Relaxed structures from a DFT study of the etch step (*O)2Si(OH)2 + HCl(g) + H2O(g) → (*O)2SiCl(OH) + H2O(g) + H2O(g) (HCl replacing OH, with H2O as the proton's relay) on α-quartz SiO2(0001) with 9.7 geminal silanols per nm²

They can include metastable forms and reference structures, such as a clean host or a free molecule. Learned potentials proposed many of the starting structures, and made any amorphous part.

A slab (ClH31O85Si35), relaxed in r2SCAN+rVV10 with the first 56 atoms held:
152
Lattice="12.8783 0 0 -6.4392 11.153 0 0 0 25" pbc="T T F"
O 4.898 0.035 6
H 0.004 0.703 6.009
O 0.299 1.628 6
H 8.283 2.296 6.009
O 8.578 3.221 6
H 3.683 3.89 6.009
O 3.978 4.815 6
H -0.916 5.483 6.009
O -0.621 6.408 6
H 7.363 7.076 6.009
O 7.658 8.001 6
H 2.764 8.669 6.009
O 3.058 9.595 6
H -1.836 10.263 6.009
H 6.634 0.006 6.192
H 2.035 1.599 6.192
H 10.314 3.192 6.192
H 5.714 4.786 6.192
H 1.115 6.379 6.192
H -3.484 7.972 6.192
H 4.794 9.565 6.192
O 7.541 0.274 6.441
O 2.942 1.867 6.441
O -1.658 3.46 6.441
O 6.621 5.053 6.441
O 2.022 6.647 6.441
O -2.578 8.24 6.441
O 5.701 9.833 6.441
Si 4.106 0.968 7.098
Si -0.493 2.562 7.098
Si 7.786 4.155 7.098
Si 3.187 5.748 7.098
Si -1.413 7.341 7.098
Si 6.866 8.935 7.098
Si 2.267 10.528 7.098
O 9.677 0.513 7.697
O 5.077 2.107 7.697
O 0.478 3.7 7.697
O 8.757 5.293 7.697
O 4.157 6.887 7.697
O -0.442 8.48 7.697
O -5.042 10.073 7.697
O -0.869 1.538 8.291
O 7.41 3.131 8.291
O 2.81 4.724 8.291
O -1.789 6.317 8.291
O 6.49 7.911 8.291
O 1.891 9.504 8.291
O -2.709 11.097 8.291
Si 10.744 0.739 8.89
Si 6.144 2.333 8.89
Si 1.545 3.926 8.89
Si -3.054 5.519 8.89
Si 5.225 7.113 8.89
Si 0.625 8.706 8.89
Si -3.974 10.299 8.89
O 6.587 0.91 9.501
O 2.023 2.508 9.483
O 10.307 4.101 9.485
O 5.698 5.692 9.479
O 1.097 7.28 9.465
O -3.502 8.879 9.486
O 4.783 10.473 9.482
O 10.071 1.575 10.096
O 5.465 3.17 10.094
O 0.868 4.76 10.098
O 9.148 6.35 10.095
O 4.544 7.945 10.093
O -0.052 9.538 10.101
O -4.644 11.137 10.097
Si 1.767 1.479 10.702
Si 10.037 3.069 10.699
Si 5.427 4.664 10.694
Si 0.825 6.26 10.686
Si -3.77 7.844 10.698
Si 4.508 9.441 10.695
Si -0.099 11.028 10.72
O 4.904 0.06 11.445
O 0.319 1.692 11.386
O 8.581 3.28 11.364
O 3.975 4.877 11.371
O -0.621 6.477 11.367
O 7.648 8.037 11.36
O 3.056 9.653 11.364
O 7.501 0.125 11.816
O 2.919 1.723 11.809
O -1.699 3.298 11.822
O 6.571 4.902 11.81
O 1.974 6.516 11.795
O -2.632 8.08 11.821
O 5.65 9.668 11.817
Si 4.179 1.022 12.529
Si -0.4 2.621 12.495
Si 7.866 4.214 12.474
Si 3.271 5.841 12.46
Si -1.328 7.408 12.489
Si 6.947 8.976 12.472
Si 2.357 10.592 12.481
O 9.873 0.529 12.982
O 5.246 2.113 13.05
O 0.661 3.724 13.011
O 8.933 5.308 12.986
O 4.345 6.928 12.966
O -0.263 8.5 13.006
O -4.85 10.068 12.964
O 3.644 0.243 13.847
O -0.843 1.78 13.8
O 7.415 3.377 13.775
O 2.804 5.03 13.782
O -1.766 6.543 13.782
O 6.511 8.148 13.793
O 1.918 9.752 13.786
Si 10.786 0.871 14.277
Si 6.211 2.444 14.318
Si 1.543 4.164 14.29
Si -3.014 5.639 14.27
Si 5.253 7.249 14.273
Si 0.665 8.861 14.29
Si -3.935 10.333 14.277
O -3.065 9.095 14.848
O 7.008 1.191 14.959
O -2.262 4.381 14.956
O 5.98 5.976 14.959
O 1.42 7.603 14.979
O 5.095 10.755 14.959
O 2.227 2.922 15.109
H 3.2 2.918 15.072
H 10.207 3.521 15.179
H -0.371 4.822 15.244
H 5.555 5.144 15.234
H 0.975 6.77 15.223
H -3.481 8.262 15.15
H 4.671 9.897 15.165
H -5.925 10.846 15.218
H 6.569 0.386 15.297
H 8.917 1.549 15.306
O 9.872 1.75 15.305
O 0.585 5.013 15.294
H 8.007 6.349 15.304
O 8.964 6.523 15.31
H 3.379 7.95 15.285
O 4.336 8.138 15.292
H -1.185 9.569 15.34
O -0.229 9.747 15.322
O 5.29 3.273 15.387
O -4.969 10.874 15.43
H 5.139 2.764 16.237
H 1.89 2.192 16.608
H 1.727 0.667 16.697
O 1.927 1.462 17.279
Cl 4.698 1.307 17.509
H 3.01 1.388 17.476

A slab (ClH31O85Si35), relaxed in r2SCAN+rVV10 with the first 56 atoms held:
152
Lattice="12.8783 0 0 -6.4392 11.153 0 0 0 25" pbc="T T F"
O 4.898 0.035 6
H 0.004 0.703 6.009
O 0.299 1.628 6
H 8.283 2.296 6.009
O 8.578 3.221 6
H 3.683 3.89 6.009
O 3.978 4.815 6
H -0.916 5.483 6.009
O -0.621 6.408 6
H 7.363 7.076 6.009
O 7.658 8.001 6
H 2.764 8.669 6.009
O 3.058 9.595 6
H -1.836 10.263 6.009
H 6.634 0.006 6.192
H 2.035 1.599 6.192
H 10.314 3.192 6.192
H 5.714 4.786 6.192
H 1.115 6.379 6.192
H -3.484 7.972 6.192
H 4.794 9.565 6.192
O 7.541 0.274 6.441
O 2.942 1.867 6.441
O -1.658 3.46 6.441
O 6.621 5.053 6.441
O 2.022 6.647 6.441
O -2.578 8.24 6.441
O 5.701 9.833 6.441
Si 4.106 0.968 7.098
Si -0.493 2.562 7.098
Si 7.786 4.155 7.098
Si 3.187 5.748 7.098
Si -1.413 7.341 7.098
Si 6.866 8.935 7.098
Si 2.267 10.528 7.098
O 9.677 0.513 7.697
O 5.077 2.107 7.697
O 0.478 3.7 7.697
O 8.757 5.293 7.697
O 4.157 6.887 7.697
O -0.442 8.48 7.697
O -5.042 10.073 7.697
O -0.869 1.538 8.291
O 7.41 3.131 8.291
O 2.81 4.724 8.291
O -1.789 6.317 8.291
O 6.49 7.911 8.291
O 1.891 9.504 8.291
O -2.709 11.097 8.291
Si 10.744 0.739 8.89
Si 6.144 2.333 8.89
Si 1.545 3.926 8.89
Si -3.054 5.519 8.89
Si 5.225 7.113 8.89
Si 0.625 8.706 8.89
Si -3.974 10.299 8.89
O 6.605 0.911 9.492
O 2.023 2.518 9.51
O 10.293 4.096 9.48
O 5.696 5.691 9.478
O 1.091 7.286 9.485
O -3.492 8.885 9.493
O 4.798 10.467 9.457
O 10.071 1.566 10.099
O 5.465 3.165 10.095
O 0.856 4.772 10.091
O 9.161 6.36 10.101
O 4.528 7.939 10.085
O -0.054 9.538 10.098
O -4.656 11.138 10.089
Si 1.748 1.471 10.714
Si 10.027 3.064 10.694
Si 5.424 4.661 10.691
Si 0.828 6.263 10.708
Si -3.761 7.855 10.708
Si 4.486 9.441 10.662
Si -0.11 11.031 10.705
O 3.021 9.686 11.284
O 4.876 0.069 11.382
O 0.288 1.677 11.376
O 8.566 3.259 11.355
O 3.975 4.863 11.372
O -0.599 6.503 11.429
O 7.653 8.063 11.364
O 7.461 0.118 11.836
O -1.709 3.311 11.812
O 6.572 4.903 11.802
O 1.987 6.503 11.809
O -2.628 8.097 11.841
O 5.599 9.654 11.811
O 2.88 1.681 11.852
Si 2.348 10.59 12.442
Si 4.166 0.972 12.522
Si -0.416 2.622 12.483
Si 7.862 4.204 12.462
Si 3.274 5.811 12.48
Si -1.331 7.433 12.537
Si 6.913 8.996 12.458
O -4.941 10.138 12.943
O 9.852 0.535 12.95
O 0.664 3.706 12.99
O 8.95 5.287 12.955
O 4.352 6.898 12.983
O 5.238 2.049 13.058
O -0.296 8.531 13.107
O 1.975 9.695 13.727
O 3.697 0.097 13.803
O -0.885 1.802 13.794
O 7.402 3.386 13.772
O 2.818 4.988 13.792
O -1.818 6.586 13.828
O 6.504 8.165 13.784
Si 10.737 0.895 14.261
Si 6.181 2.467 14.308
Si 1.579 4.07 14.28
Si -3.057 5.649 14.272
Si 5.261 7.253 14.277
Si 0.738 8.845 14.324
Si -4.077 10.472 14.269
O 6.985 1.261 15.02
O 2.328 2.842 15.01
O -2.319 4.414 15.008
O 6.01 6.001 14.98
O 1.445 7.548 14.984
H -3.965 8.241 14.999
O 5.033 10.799 14.982
H 1.027 6.675 15.138
O -3.597 9.149 15.076
O 1.48 0.304 15.227
H 1.917 1.973 15.205
H 10.16 3.533 15.168
H 5.603 5.128 15.166
H 7.893 6.274 15.244
H 4.632 9.928 15.168
H 0.528 0.102 15.267
H 6.613 0.393 15.283
H 8.848 1.598 15.255
O 9.806 1.795 15.257
H 4.325 3.175 15.341
O 5.272 3.401 15.298
H -0.313 4.778 15.259
O 0.641 4.972 15.278
O 8.84 6.521 15.255
H 3.39 7.925 15.296
O 4.341 8.138 15.298
O 0.037 9.808 15.428
H -0.584 9.434 16.089
H -2.618 9.007 16.413
O -1.906 9.054 17.098
Cl 4.344 0.944 17.432
H -2.052 10.792 17.496
H -2.037 8.324 17.709

A slab (ClH31O85Si35), relaxed in r2SCAN+rVV10 with the first 56 atoms held:
152
Lattice="12.8783 0 0 -6.4392 11.153 0 0 0 25" pbc="T T F"
O 4.898 0.035 6
H 0.004 0.703 6.009
O 0.299 1.628 6
H 8.283 2.296 6.009
O 8.578 3.221 6
H 3.683 3.89 6.009
O 3.978 4.815 6
H -0.916 5.483 6.009
O -0.621 6.408 6
H 7.363 7.076 6.009
O 7.658 8.001 6
H 2.764 8.669 6.009
O 3.058 9.595 6
H -1.836 10.263 6.009
H 6.634 0.006 6.192
H 2.035 1.599 6.192
H 10.314 3.192 6.192
H 5.714 4.786 6.192
H 1.115 6.379 6.192
H -3.484 7.972 6.192
H 4.794 9.565 6.192
O 7.541 0.274 6.441
O 2.942 1.867 6.441
O -1.658 3.46 6.441
O 6.621 5.053 6.441
O 2.022 6.647 6.441
O -2.578 8.24 6.441
O 5.701 9.833 6.441
Si 4.106 0.968 7.098
Si -0.493 2.562 7.098
Si 7.786 4.155 7.098
Si 3.187 5.748 7.098
Si -1.413 7.341 7.098
Si 6.866 8.935 7.098
Si 2.267 10.528 7.098
O 9.677 0.513 7.697
O 5.077 2.107 7.697
O 0.478 3.7 7.697
O 8.757 5.293 7.697
O 4.157 6.887 7.697
O -0.442 8.48 7.697
O -5.042 10.073 7.697
O -0.869 1.538 8.291
O 7.41 3.131 8.291
O 2.81 4.724 8.291
O -1.789 6.317 8.291
O 6.49 7.911 8.291
O 1.891 9.504 8.291
O -2.709 11.097 8.291
Si 10.744 0.739 8.89
Si 6.144 2.333 8.89
Si 1.545 3.926 8.89
Si -3.054 5.519 8.89
Si 5.225 7.113 8.89
Si 0.625 8.706 8.89
Si -3.974 10.299 8.89
O 6.604 0.912 9.492
O 2.028 2.512 9.49
O 10.312 4.096 9.466
O 5.693 5.691 9.484
O 1.1 7.292 9.497
O -3.504 8.878 9.486
O 4.782 10.472 9.479
O 10.055 1.568 10.089
O 5.466 3.166 10.097
O 0.86 4.764 10.089
O 9.15 6.348 10.098
O 4.542 7.944 10.093
O -0.06 9.547 10.094
O -4.642 11.141 10.099
Si 1.763 1.482 10.707
Si 10.014 3.068 10.675
Si 5.414 4.661 10.697
Si 0.824 6.254 10.706
Si -3.773 7.844 10.698
Si 4.5 9.439 10.688
Si -0.098 11.038 10.712
O 8.551 3.299 11.31
O 4.909 0.106 11.43
O 0.305 1.698 11.373
O 3.959 4.86 11.366
O -0.631 6.47 11.375
O 7.642 8.037 11.356
O 3.047 9.649 11.355
O 7.498 0.125 11.817
O 2.901 1.721 11.832
O -1.743 3.288 11.815
O 6.549 4.904 11.825
O 1.962 6.476 11.834
O -2.639 8.086 11.825
O 5.638 9.669 11.813
Si 7.865 4.22 12.448
Si 4.182 1.04 12.54
Si -0.425 2.637 12.469
Si 3.252 5.775 12.499
Si -1.338 7.404 12.491
Si 6.933 8.973 12.465
Si 2.353 10.587 12.475
O 9.873 0.521 12.974
O 0.598 3.776 12.963
O 8.935 5.316 12.953
O 4.326 6.863 13.014
O -0.271 8.497 13.006
O -4.869 10.065 12.964
O 5.237 2.123 13.098
O 7.464 3.356 13.746
O 3.682 0.19 13.823
O -0.847 1.792 13.786
O 2.804 4.924 13.796
O -1.793 6.567 13.797
O 6.49 8.15 13.783
O 1.917 9.745 13.781
Si 10.784 0.88 14.265
Si 6.251 2.458 14.322
Si 1.517 4.069 14.272
Si -3.046 5.655 14.261
Si 5.249 7.24 14.289
Si 0.67 8.843 14.282
Si -3.975 10.39 14.273
O 7.018 1.184 14.96
O 2.131 2.759 14.974
O -2.314 4.401 14.972
O 6.012 6.014 15.016
O 1.417 7.59 14.978
O -3.232 9.157 15.003
O 5.104 10.772 14.954
H 1.645 1.937 15.13
H 4.689 9.905 15.146
H -5.959 11.009 15.15
H 6.588 0.341 15.214
H 10.157 3.535 15.167
H 5.638 5.136 15.238
H 1.005 6.72 15.167
H -3.63 8.275 15.159
O 1.438 0.022 15.307
H 8.907 1.54 15.286
O 9.861 1.747 15.295
H -0.326 4.823 15.287
O 0.627 5.014 15.274
H 7.944 6.348 15.257
O 8.899 6.545 15.27
H 3.38 7.966 15.285
O 4.336 8.157 15.292
O -0.214 9.749 15.315
O 5.49 3.399 15.416
H -1.169 9.584 15.354
H 4.895 2.945 16.034
H 1.701 0.107 17.016
Cl 4.675 1.062 17.386
H 3.363 0.726 17.7
O 1.994 0.299 17.935
H -4.424 10.606 18.395

A slab (ClH31O85Si35), relaxed in r2SCAN+rVV10 with the first 56 atoms held:
152
Lattice="12.8783 0 0 -6.4392 11.153 0 0 0 25" pbc="T T F"
O 4.898 0.035 6
H 0.004 0.703 6.009
O 0.299 1.628 6
H 8.283 2.296 6.009
O 8.578 3.221 6
H 3.683 3.89 6.009
O 3.978 4.815 6
H -0.916 5.483 6.009
O -0.621 6.408 6
H 7.363 7.076 6.009
O 7.658 8.001 6
H 2.764 8.669 6.009
O 3.058 9.595 6
H -1.836 10.263 6.009
H 6.634 0.006 6.192
H 2.035 1.599 6.192
H 10.314 3.192 6.192
H 5.714 4.786 6.192
H 1.115 6.379 6.192
H -3.484 7.972 6.192
H 4.794 9.565 6.192
O 7.541 0.274 6.441
O 2.942 1.867 6.441
O -1.658 3.46 6.441
O 6.621 5.053 6.441
O 2.022 6.647 6.441
O -2.578 8.24 6.441
O 5.701 9.833 6.441
Si 4.106 0.968 7.098
Si -0.493 2.562 7.098
Si 7.786 4.155 7.098
Si 3.187 5.748 7.098
Si -1.413 7.341 7.098
Si 6.866 8.935 7.098
Si 2.267 10.528 7.098
O 9.677 0.513 7.697
O 5.077 2.107 7.697
O 0.478 3.7 7.697
O 8.757 5.293 7.697
O 4.157 6.887 7.697
O -0.442 8.48 7.697
O -5.042 10.073 7.697
O -0.869 1.538 8.291
O 7.41 3.131 8.291
O 2.81 4.724 8.291
O -1.789 6.317 8.291
O 6.49 7.911 8.291
O 1.891 9.504 8.291
O -2.709 11.097 8.291
Si 10.744 0.739 8.89
Si 6.144 2.333 8.89
Si 1.545 3.926 8.89
Si -3.054 5.519 8.89
Si 5.225 7.113 8.89
Si 0.625 8.706 8.89
Si -3.974 10.299 8.89
O 6.605 0.912 9.491
O 2.028 2.512 9.49
O 10.309 4.096 9.468
O 5.693 5.691 9.484
O 1.1 7.291 9.496
O -3.504 8.878 9.486
O 4.782 10.472 9.479
O 10.056 1.569 10.09
O 5.467 3.166 10.097
O 0.86 4.764 10.09
O 9.151 6.349 10.098
O 4.542 7.944 10.093
O -0.059 9.547 10.094
O -4.643 11.14 10.098
Si 1.763 1.482 10.707
Si 10.016 3.067 10.677
Si 5.415 4.661 10.697
Si 0.825 6.254 10.705
Si -3.773 7.844 10.698
Si 4.5 9.44 10.688
Si -0.097 11.038 10.711
O 8.554 3.295 11.319
O 4.909 0.104 11.425
O 0.306 1.697 11.374
O 3.961 4.861 11.367
O -0.629 6.471 11.375
O 7.642 8.038 11.357
O 3.047 9.65 11.355
O 7.497 0.125 11.817
O 2.902 1.719 11.831
O -1.738 3.291 11.814
O 6.551 4.903 11.823
O 1.963 6.478 11.832
O -2.639 8.085 11.826
O 5.638 9.669 11.813
Si 4.183 1.037 12.536
Si -0.422 2.638 12.471
Si 7.866 4.219 12.452
Si 3.254 5.779 12.498
Si -1.336 7.405 12.49
Si 6.933 8.975 12.465
Si 2.353 10.588 12.475
O 9.872 0.523 12.975
O 0.605 3.772 12.966
O 8.936 5.315 12.956
O 4.328 6.868 13.011
O -0.272 8.499 13.006
O -4.87 10.068 12.963
O 5.239 2.119 13.093
O 3.685 0.185 13.82
O -0.849 1.795 13.787
O 7.458 3.362 13.753
O 2.807 4.93 13.796
O -1.792 6.569 13.798
O 6.491 8.152 13.784
O 1.918 9.744 13.781
Si 10.782 0.883 14.265
Si 6.246 2.458 14.321
Si 1.525 4.068 14.275
Si -3.045 5.657 14.262
Si 5.249 7.244 14.288
Si 0.671 8.843 14.283
Si -3.979 10.397 14.272
O 7.017 1.187 14.959
O 2.154 2.763 14.973
O -2.315 4.405 14.978
O 6.01 6.016 15.014
O 1.418 7.588 14.975
O -3.249 9.164 15.019
O 5.103 10.777 14.955
H -3.638 8.273 15.147
H 6.587 0.35 15.228
H 1.677 1.943 15.161
H 10.156 3.537 15.169
H 5.632 5.139 15.232
H 1.006 6.719 15.167
H 4.69 9.91 15.151
H -5.955 11.031 15.156
O 1.443 0.037 15.309
H 8.906 1.545 15.287
O 9.86 1.752 15.293
H -0.322 4.815 15.291
O 0.632 5.007 15.279
H 7.945 6.352 15.256
O 8.9 6.553 15.267
H 3.38 7.968 15.287
O 4.336 8.16 15.292
O -0.211 9.746 15.319
O 5.472 3.399 15.408
H -1.168 9.588 15.353
H 4.812 2.964 15.968
H -4.653 10.979 17.016
Cl 4.674 1.03 17.369
H 3.45 0.462 17.689
O -4.282 10.968 17.925
H -4.113 10.042 18.13
